Relaxed structures: P63mc CdBr2(0001) [4H polytype] on R-3m CuInO2(01-12)

3 cells of CdBr2(0001) on 2 of CuInO2(01-12), with [01-10] along [2-1-10]; the film is strained by +1.8% and −4.5% in the plane and +1.9% along its normal. The learned potential PET-MAD placed the film on the substrate, for up to three pairs of terminations. DFT then relaxed up to 6 Å on each side of the interface, with the rest of the substrate held and the rest of the film rigid, and the same atoms of each slab alone.

The strained slab of P63mc CdBr2(0001) [4H polytype] alone (24 Br and 12 Cd atoms), relaxed in r2SCAN+rVV10:
36
Lattice="-6.5986 0 0 -3.2993 -6.0915 0 0 0 35.84" pbc="T T F"
Br -8.071 -5.907 6.769
Br -4.778 -3.88 6.77
Br -1.472 -1.853 6.771
Cd -3.686 -5.907 8.36
Cd -6.985 -3.877 8.372
Cd -3.689 -1.847 8.357
Br -5.901 -5.909 9.953
Br -2.607 -3.875 9.952
Br -5.902 -1.843 9.953
Br -3.619 -5.906 13.108
Br -6.919 -3.876 13.108
Br -3.619 -1.845 13.108
Cd -8.007 -5.907 14.709
Cd -4.708 -3.877 14.709
Cd -1.409 -1.846 14.709
Br -5.8 -5.908 16.31
Br -2.5 -3.877 16.31
Br -5.799 -1.847 16.31
Br -3.574 -5.906 19.532
Br -6.874 -3.876 19.532
Br -3.574 -1.845 19.532
Cd -5.786 -5.906 21.132
Cd -2.487 -3.876 21.132
Cd -5.786 -1.845 21.132
Br -7.996 -5.904 22.733
Br -4.696 -3.874 22.733
Br -1.397 -1.843 22.733
Br -3.683 -5.907 25.889
Br -6.982 -3.876 25.889
Br -3.683 -1.846 25.889
Cd -8.064 -5.909 27.477
Cd -4.765 -3.879 27.477
Cd -1.465 -1.848 27.477
Br -5.85 -5.91 29.071
Br -2.551 -3.879 29.071
Br -5.85 -1.849 29.071
